Relaxed crystal structures

ScHfN2 (P4/nmm), relaxed in r2SCAN:
{"group": "P4/nmm", "origin": 2, "cell": {"a": 3.187, "c": 9.018}, "sites": [["Sc", "2c", 0.25, 0.25, 0.1204], ["Hf", "2c", 0.25, 0.25, 0.6306], ["N", "2c", 0.25, 0.25, 0.3744], ["N", "2c", 0.25, 0.25, 0.873]]}

Hf4P2N3 (R-3m), relaxed in r2SCAN:
{"group": "R-3m", "cell": {"a": 3.31, "c": 39.144}, "sites": [["N", "3a", 0, 0, 0], ["Hf", "6c", 0, 0, 0.3666], ["N", "6c", 0, 0, 0.7313], ["Hf", "6c", 0, 0, 0.0973], ["P", "6c", 0, 0, 0.4731]]}

Hf3Sn2N2 (R-3m), relaxed in r2SCAN:
{"group": "R-3m", "cell": {"a": 3.223, "c": 38.14}, "sites": [["Hf", "3a", 0, 0, 0], ["N", "6c", 0, 0, 0.6996], ["Hf", "6c", 0, 0, 0.4022], ["Sn", "6c", 0, 0, 0.1315]]}

Li2Hf3N4 (P63/mmc), relaxed in r2SCAN:
{"group": "P6_3/mmc", "cell": {"a": 3.206, "c": 21.492}, "sites": [["Hf", "2c", "1/3", "2/3", 0.25], ["Hf", "4e", 0, 0, 0.1271], ["N", "4f", "1/3", "2/3", 0.6845], ["N", "4f", "1/3", "2/3", 0.0703], ["Li", "4f", "1/3", "2/3", 0.97]]}

Y2Hf2N3F2 (R-3m), relaxed in r2SCAN:
{"group": "R-3m", "cell": {"a": 3.318, "c": 37.285}, "sites": [["N", "3a", 0, 0, 0], ["Hf", "6c", 0, 0, 0.7012], ["N", "6c", 0, 0, 0.4013], ["Y", "6c", 0, 0, 0.1046], ["F", "6c", 0, 0, 0.8059]]}

Li5Hf13N16 (P2/m), relaxed in r2SCAN:
{"group": "P2/m", "cell": {"a": 5.521, "b": 3.194, "c": 21.3, "beta": 94.58}, "sites": [["Li", "1a", 0, 0, 0], ["Hf", "1e", 0.5, 0.5, 0], ["N", "2m", 0.6866, 0, 0.0613], ["N", "2n", 0.2049, 0.5, 0.065], ["Hf", "2m", 0.3759, 0, 0.1242], ["Hf", "2n", 0.8816, 0.5, 0.1181], ["N", "2m", 0.0613, 0, 0.1799], ["N", "2n", 0.5697, 0.5, 0.1803], ["Hf", "2m", 0.7559, 0, 0.2461], ["Hf", "2n", 0.254, 0.5, 0.2464], ["N", "2m", 0.1093, 0, 0.3122], ["N", "2n", 0.6083, 0.5, 0.3121], ["Hf", "2m", 0.4606, 0, 0.3711], ["Hf", "2n", 0.9604, 0.5, 0.371], ["N", "2m", 0.8116, 0, 0.4287], ["N", "2n", 0.3113, 0.5, 0.4287], ["Li", "2m", 0.1573, 0, 0.4695], ["Li", "2n", 0.6574, 0.5, 0.4695]]}

Li5Hf13N16 (P2/m), relaxed in r2SCAN:
{"group": "P2/m", "cell": {"a": 5.544, "b": 3.205, "c": 21.065, "beta": 89.75}, "sites": [["Li", "1a", 0, 0, 0], ["Hf", "1e", 0.5, 0.5, 0], ["N", "2m", 0.6658, 0, 0.0614], ["N", "2n", 0.1819, 0.5, 0.0653], ["Hf", "2m", 0.3337, 0, 0.1234], ["Hf", "2n", 0.8434, 0.5, 0.1188], ["N", "2m", 0.0009, 0, 0.1829], ["N", "2n", 0.5091, 0.5, 0.1832], ["Hf", "2m", 0.672, 0, 0.2462], ["Hf", "2n", 0.1708, 0.5, 0.2459], ["N", "2m", 0.3376, 0, 0.3092], ["N", "2n", 0.8356, 0.5, 0.309], ["Hf", "2m", 0.002, 0, 0.3702], ["Hf", "2n", 0.5016, 0.5, 0.371], ["N", "2m", 0.6675, 0, 0.4283], ["N", "2n", 0.1681, 0.5, 0.4283], ["Li", "2m", 0.333, 0, 0.4694], ["Li", "2n", 0.8345, 0.5, 0.4691]]}

Li9Hf27N32 (R-3m), relaxed in r2SCAN:
{"group": "R-3m", "cell": {"a": 6.382, "c": 63.841}, "sites": [["Li", "3a", 0, 0, 0], ["Hf", "9e", 0.5, 0, 0], ["N", "6c", 0, 0, 0.6874], ["N", "18h", 0.5034, 0.4966, 0.6875], ["Hf", "6c", 0, 0, 0.3757], ["Hf", "18h", 0.5013, 0.4987, 0.3735], ["N", "6c", 0, 0, 0.0603], ["N", "18h", 0.5019, 0.4981, 0.0602], ["Hf", "6c", 0, 0, 0.7488], ["Hf", "18h", 0.4993, 0.5007, 0.749], ["N", "6c", 0, 0, 0.1043], ["N", "18h", 0.4994, 0.5006, 0.1042], ["Hf", "6c", 0, 0, 0.4573], ["Hf", "18h", 0.4999, 0.5001, 0.4571], ["N", "6c", 0, 0, 0.8096], ["N", "18h", 0.5, 0.5, 0.8097], ["Li", "6c", 0, 0, 0.1565], ["Li", "18h", 0.5001, 0.4999, 0.1566]]}

Li5Hf13N16 (Pm), relaxed in r2SCAN:
{"group": "Pm", "cell": {"a": 5.523, "b": 3.194, "c": 21.245, "beta": 89.77}, "sites": [["Li", "1a", 0, 0, 0], ["Hf", "1b", 0.5056, 0.5, -0.0004], ["N", "1a", 0.6669, 0, 0.0648], ["N", "1b", 0.1867, 0.5, 0.0698], ["Hf", "1a", 0.3391, 0, 0.1261], ["Hf", "1b", 0.8481, 0.5, 0.1213], ["N", "1a", 0.005, 0, 0.1825], ["N", "1b", 0.514, 0.5, 0.1832], ["Hf", "1a", 0.6761, 0, 0.2491], ["Hf", "1b", 0.1747, 0.5, 0.2493], ["N", "1a", 0.0083, 0, 0.3152], ["N", "1b", 0.5074, 0.5, 0.3151], ["Hf", "1a", 0.3403, 0, 0.3737], ["Hf", "1b", 0.8403, 0.5, 0.3735], ["N", "1a", 0.6727, 0, 0.4315], ["N", "1b", 0.1724, 0.5, 0.4315], ["Li", "1a", 0.0054, 0, 0.4717], ["Li", "1b", 0.5052, 0.5, 0.4717], ["Li", "1a", 0.671, 0, 0.5328], ["Li", "1b", 0.1705, 0.5, 0.5329], ["N", "1a", 0.0036, 0, 0.5739], ["N", "1b", 0.5032, 0.5, 0.5739], ["Hf", "1a", 0.3362, 0, 0.6309], ["Hf", "1b", 0.835, 0.5, 0.6308], ["N", "1a", 0.6693, 0, 0.6933], ["N", "1b", 0.1688, 0.5, 0.6932], ["Hf", "1a", 0.0032, 0, 0.7572], ["Hf", "1b", 0.5011, 0.5, 0.7576], ["N", "1a", 0.3321, 0, 0.8141], ["N", "1b", 0.8348, 0.5, 0.813], ["Hf", "1a", 0.6701, 0, 0.8789], ["Hf", "1b", 0.1596, 0.5, 0.8825], ["N", "1a", 0.3356, 0, 0.9439], ["N", "1b", 0.8216, 0.5, 0.9407]]}

Li3Hf9N11 (P2/m), relaxed in r2SCAN:
{"group": "P2/m", "cell": {"a": 5.518, "b": 3.193, "c": 29.057, "beta": 93.21}, "sites": [["N", "1a", 0, 0, 0], ["N", "1e", 0.5, 0.5, 0], ["Hf", "2m", 0.6889, 0, 0.0445], ["Hf", "2n", 0.1798, 0.5, 0.0471], ["N", "2m", 0.3676, 0, 0.0896], ["N", "2n", 0.8505, 0.5, 0.0866], ["Li", "2m", 0.0493, 0, 0.134], ["Hf", "2n", 0.5462, 0.5, 0.1335], ["N", "2m", 0.7281, 0, 0.1788], ["N", "2n", 0.2466, 0.5, 0.1817], ["Hf", "2m", 0.4127, 0, 0.2247], ["Hf", "2n", 0.9193, 0.5, 0.2207], ["N", "2m", 0.0921, 0, 0.2656], ["N", "2n", 0.6003, 0.5, 0.2659], ["Hf", "2m", 0.7794, 0, 0.3141], ["Hf", "2n", 0.2776, 0.5, 0.3142], ["N", "2m", 0.1266, 0, 0.3625], ["N", "2n", 0.6256, 0.5, 0.3625], ["Hf", "2m", 0.4725, 0, 0.4057], ["Hf", "2n", 0.9723, 0.5, 0.4056], ["N", "2m", 0.8182, 0, 0.4478], ["N", "2n", 0.318, 0.5, 0.4478], ["Li", "2m", 0.1602, 0, 0.4777], ["Li", "2n", 0.6603, 0.5, 0.4777]]}

Mg5Hf13N16 (P2/m), relaxed in r2SCAN:
{"group": "P2/m", "cell": {"a": 5.492, "b": 3.173, "c": 23.634, "beta": 94.37}, "sites": [["Mg", "1a", 0, 0, 0], ["Hf", "1e", 0.5, 0.5, 0], ["N", "2m", 0.6866, 0, 0.0552], ["N", "2n", 0.1879, 0.5, 0.0555], ["Hf", "2m", 0.3693, 0, 0.1119], ["Hf", "2n", 0.8713, 0.5, 0.1094], ["N", "2m", 0.0537, 0, 0.1639], ["N", "2n", 0.5559, 0.5, 0.1636], ["Hf", "2m", 0.7432, 0, 0.2234], ["Hf", "2n", 0.2419, 0.5, 0.2235], ["N", "2m", 0.0953, 0, 0.2829], ["N", "2n", 0.5944, 0.5, 0.2828], ["Hf", "2m", 0.4461, 0, 0.3361], ["Hf", "2n", 0.9459, 0.5, 0.3361], ["N", "2m", 0.7971, 0, 0.3894], ["N", "2n", 0.2971, 0.5, 0.3894], ["Mg", "2m", 0.1482, 0, 0.4442], ["Mg", "2n", 0.6482, 0.5, 0.4441]]}

Li3Hf9N11 (P-3m1), relaxed in r2SCAN:
{"group": "P-3m1", "cell": {"a": 6.297, "c": 7.694}, "sites": [["Li", "1b", 0, 0, 0.5], ["Li", "2d", "1/3", "2/3", 0.1638], ["Hf", "3f", 0.5, 0, 0.5], ["Hf", "6i", 0.831, 0.169, 0.1696], ["N", "2d", "1/3", "2/3", 0.6693], ["N", "3e", 0.5, 0, 0], ["N", "6i", 0.8341, 0.1659, 0.6681]]}

Li3Hf9N11 (P63mc), relaxed in r2SCAN:
{"group": "P6_3mc", "cell": {"a": 3.193, "c": 58.4}, "sites": [["Li", "2b", "1/3", "2/3", 0.5], ["N", "2a", 0, 0, 0.0241], ["Hf", "2b", "1/3", "2/3", 0.0415], ["N", "2b", "1/3", "2/3", 0.5656], ["Hf", "2a", 0, 0, 0.0891], ["N", "2b", "1/3", "2/3", 0.613], ["Hf", "2b", "1/3", "2/3", 0.1343], ["N", "2a", 0, 0, 0.1556], ["Li", "2b", "1/3", "2/3", 0.6698], ["Li", "2a", 0, 0, 0.1921], ["N", "2b", "1/3", "2/3", 0.7075], ["Hf", "2b", "1/3", "2/3", 0.2281], ["N", "2a", 0, 0, 0.2501], ["Hf", "2b", "1/3", "2/3", 0.7739], ["N", "2a", 0, 0, 0.2979], ["Hf", "2b", "1/3", "2/3", 0.3189], ["N", "2b", "1/3", "2/3", 0.8417], ["Hf", "2a", 0, 0, 0.3653], ["N", "2b", "1/3", "2/3", 0.3853], ["Hf", "2b", "1/3", "2/3", 0.9093], ["N", "2b", "1/3", "2/3", 0.4325], ["Hf", "2a", 0, 0, 0.4572], ["N", "2b", "1/3", "2/3", 0.974]]}
